Relaxed structures: Pmmn TaNi3(001) on Fm-3m TiN(100)

3 cells of TaNi3(001) on 7 of TiN(100), with [1-10] along [01-3]; the film is strained by +2.2% and −3.4% in the plane and +0.8% along its normal. The learned potential PET-MAD placed the film on the substrate, for up to three pairs of terminations. DFT then relaxed up to 6 Å on each side of the interface, with the rest of the substrate held and the rest of the film rigid, and the same atoms of each slab alone.

The interface (42 N, 54 Ni, 18 Ta and 42 Ti atoms), relaxed in r2SCAN+rVV10:
156
Lattice="2.9929 5.9858 0 -8.9787 2.9929 0 0 0 38.4" pbc="T T F"
N -8.977 2.993 6.83
N -5.984 2.993 6.83
N -2.991 2.993 6.83
N 0.001 2.993 6.83
N -5.984 5.985 6.83
N -2.991 5.985 6.83
N 0.001 5.985 6.83
Ti -1.496 1.494 7.012
Ti -7.482 4.487 7.012
Ti -4.489 4.487 7.012
Ti -1.496 4.487 7.012
Ti 1.497 4.487 7.012
Ti -4.489 7.48 7.012
Ti -1.496 7.48 7.012
N -1.497 1.495 8.993
Ti -5.988 2.991 9.013
Ti -2.995 2.991 9.013
Ti -0.002 2.991 9.013
N -7.482 4.488 8.993
N -4.49 4.488 8.993
N -1.497 4.488 8.993
N 1.496 4.488 8.993
Ti -5.988 5.984 9.013
Ti -2.995 5.984 9.013
Ti -0.002 5.984 9.013
Ti 2.991 5.984 9.013
N -4.49 7.481 8.993
N -1.497 7.481 8.993
Ti -1.499 1.496 11.094
N -5.986 2.992 11.123
N -2.993 2.992 11.123
N 0 2.992 11.123
Ti -7.485 4.489 11.094
Ti -4.492 4.489 11.094
Ti -1.499 4.489 11.094
Ti 1.494 4.489 11.094
N -5.986 5.984 11.123
N -2.993 5.985 11.123
N 0 5.984 11.123
N 2.992 5.984 11.123
Ti -4.492 7.482 11.094
Ti -1.499 7.482 11.094
N -4.492 1.499 13.216
N -1.498 1.495 13.205
Ti -5.987 2.992 13.224
Ti -2.999 2.998 13.225
Ti 0.003 2.993 13.216
N -7.482 4.485 13.216
N -4.492 4.489 13.224
N -1.5 4.491 13.202
N 1.497 4.486 13.202
Ti -5.985 5.981 13.221
Ti -2.997 5.989 13.22
Ti -0.007 5.984 13.216
N -4.49 7.481 13.224
Ti -5.982 8.972 13.225
Ti -4.508 1.502 15.329
Ti -1.498 1.496 15.304
N -2.996 3.006 15.339
N -0.003 2.99 15.348
Ti -7.467 4.481 15.328
Ti -4.494 4.524 15.349
Ti -1.497 4.518 15.302
Ti 1.494 4.458 15.302
N 0 5.986 15.348
Ti -4.488 7.445 15.349
N -5.986 8.963 15.339
N -5.988 2.992 15.401
N -5.995 5.977 15.388
N -2.987 5.992 15.388
N -4.469 1.544 17.408
N -1.498 1.495 17.36
Ti -2.959 3.058 17.386
N -7.506 4.439 17.408
N -4.488 4.526 17.442
N -1.501 4.494 17.413
N 1.498 4.483 17.413
Ti 2.955 5.918 17.386
N -4.494 7.443 17.442
Ti -5.988 2.992 17.509
Ti -0.031 2.977 17.452
Ti 0.027 5.999 17.452
Ti -6.055 5.962 17.614
Ti -2.927 6.007 17.616
Ni -1.498 1.494 19.274
Ni -4.018 1.957 19.332
Ni -7.957 4.024 19.331
Ni -4.311 4.529 19.378
Ni -4.672 7.438 19.378
Ni 0.414 3.38 19.741
Ni -0.418 5.593 19.74
Ni -6.375 5.623 20.262
Ni -2.608 6.344 20.263
Ta -2.045 3.784 20.367
Ta 2.04 5.19 20.366
Ta -5.988 2.99 20.555
Ta 0.406 1.938 21.668
Ta -4.491 5.982 21.713
Ta -0.411 7.033 21.668
Ni -3.98 3.507 21.944
Ni -0.002 4.486 21.931
Ni -5.003 8.457 21.944
Ni -6.269 4.255 22.643
Ni -2.219 5.231 22.596
Ni -6.764 6.733 22.596
Ni -2.714 7.71 22.643
Ni -1.756 2.765 22.662
Ni 1.752 6.206 22.662
Ni 0.258 3.215 24.041
Ni -4.247 4.754 24.045
Ni -0.262 5.757 24.041
Ni -4.736 7.21 24.044
Ni -3.733 2.229 24.056
Ni -8.243 3.749 24.056
Ni -1.499 1.492 24.775
Ni -6.487 5.483 24.775
Ni -2.496 6.481 24.775
Ta -5.988 2.989 24.923
Ta -1.997 3.987 24.923
Ta 1.993 4.984 24.923
Ta 0.496 1.992 26.279
Ta -4.492 5.982 26.279
Ta -0.501 6.98 26.279
Ni -3.992 3.488 26.428
Ni -0.002 4.486 26.428
Ni -4.99 8.477 26.428
Ni -1.752 2.754 27.145
Ni -6.233 4.22 27.146
Ni -2.242 5.218 27.146
Ni 1.748 6.215 27.146
Ni -6.741 6.744 27.145
Ni -2.75 7.742 27.145
Ni -3.738 2.224 28.57
Ni 0.253 3.222 28.57
Ni -8.236 3.753 28.57
Ni -4.245 4.75 28.57
Ni -0.254 5.748 28.57
Ni -4.736 7.212 28.57
Ni -1.497 1.494 29.255
Ni -6.485 5.484 29.255
Ni -2.494 6.482 29.255
Ta -5.987 2.99 29.457
Ta -1.996 3.987 29.457
Ta 1.994 4.985 29.457
Ta 0.5 1.992 30.775
Ta -4.488 5.983 30.775
Ta -0.497 6.98 30.775
Ni -3.991 3.487 30.942
Ni 0 4.485 30.942
Ni -4.988 8.475 30.942
Ni -1.75 2.758 31.606
Ni -6.234 4.218 31.606
Ni -2.243 5.215 31.606
Ni 1.747 6.213 31.606
Ni -6.738 6.749 31.606
Ni -2.748 7.746 31.606

The strained slab of Pmmn TaNi3(001) alone (54 Ni and 18 Ta atoms), relaxed in r2SCAN+rVV10:
72
Lattice="2.9929 5.9858 0 -8.9787 2.9929 0 0 0 25.6" pbc="T T F"
Ni -3.742 2.23 6.786
Ni 0.249 3.228 6.786
Ni -8.235 3.739 6.786
Ni -4.244 4.737 6.786
Ni -0.254 5.735 6.786
Ni -4.739 7.218 6.786
Ni -1.499 1.488 7.407
Ni -6.487 5.479 7.407
Ni -2.497 6.476 7.407
Ta -5.988 2.985 7.628
Ta -1.998 3.982 7.628
Ta 1.993 4.98 7.628
Ta 0.496 1.987 8.91
Ta -4.492 5.978 8.91
Ta -0.501 6.975 8.91
Ni -3.993 3.483 9.147
Ni -0.003 4.481 9.147
Ni -4.991 8.472 9.147
Ni -1.749 2.748 9.83
Ni -6.238 4.219 9.83
Ni -2.247 5.216 9.83
Ni 1.743 6.214 9.83
Ni -6.737 6.739 9.83
Ni -2.746 7.736 9.83
Ni -3.735 2.222 11.251
Ni 0.256 3.22 11.251
Ni -8.243 3.748 11.252
Ni -4.253 4.746 11.252
Ni -0.262 5.743 11.251
Ni -4.733 7.211 11.252
Ni -1.5 1.488 11.974
Ni -6.488 5.479 11.974
Ni -2.498 6.477 11.974
Ta -5.989 2.985 12.123
Ta -1.998 3.982 12.123
Ta 1.992 4.98 12.123
Ta 0.495 1.988 13.479
Ta -4.493 5.978 13.479
Ta -0.503 6.976 13.479
Ni -3.994 3.484 13.627
Ni -0.003 4.482 13.627
Ni -4.991 8.473 13.627
Ni -1.754 2.75 14.344
Ni -6.234 4.216 14.345
Ni -2.244 5.214 14.345
Ni 1.747 6.211 14.345
Ni -6.742 6.74 14.344
Ni -2.752 7.738 14.344
Ni -3.739 2.22 15.769
Ni 0.251 3.217 15.769
Ni -8.237 3.749 15.769
Ni -4.246 4.746 15.769
Ni -0.256 5.744 15.769
Ni -4.737 7.208 15.769
Ni -1.498 1.489 16.454
Ni -6.486 5.48 16.454
Ni -2.496 6.478 16.454
Ta -5.988 2.986 16.656
Ta -1.997 3.983 16.656
Ta 1.993 4.981 16.656
Ta 0.499 1.988 17.974
Ta -4.489 5.979 17.974
Ta -0.499 6.976 17.974
Ni -3.992 3.483 18.141
Ni -0.001 4.481 18.141
Ni -4.99 8.471 18.141
Ni -1.751 2.754 18.805
Ni -6.235 4.213 18.805
Ni -2.245 5.211 18.805
Ni 1.746 6.209 18.805
Ni -6.74 6.745 18.805
Ni -2.749 7.742 18.805
